Relaxed structures from a DFT study of a free-standing 0.75 nm thick (110) film of TiN (Fm-3m); 5 atomic layers

They can include metastable forms, forms that only their symmetry keeps from distorting, and reference structures, such as a clean host or a free molecule. Many lattices were held, and may come from another functional.

A film (5 N and 5 Ti atoms), relaxed in PBEsol:
10
Lattice="2.9943 0 0 0 4.2346 0 0 0 21" pbc="T T F"
N 0 2.117 7.564
Ti 0 0 7.721
Ti 1.497 2.117 8.911
N 1.497 0 8.999
Ti 0 0 10.5
N 0 2.117 10.5
N 1.497 0 12.001
Ti 1.497 2.117 12.089
Ti 0 0 13.279
N 0 2.117 13.436

A film (5 N and 5 Ti atoms), relaxed in r2SCAN:
10
Lattice="2.9943 0 0 0 4.2346 0 0 0 21" pbc="T T F"
N 0 2.117 7.542
Ti 0 0 7.68
Ti 1.497 2.117 8.892
N 1.497 0 8.978
Ti 0 0 10.5
N 0 2.117 10.5
N 1.497 0 12.022
Ti 1.497 2.117 12.108
Ti 0 0 13.32
N 0 2.117 13.458
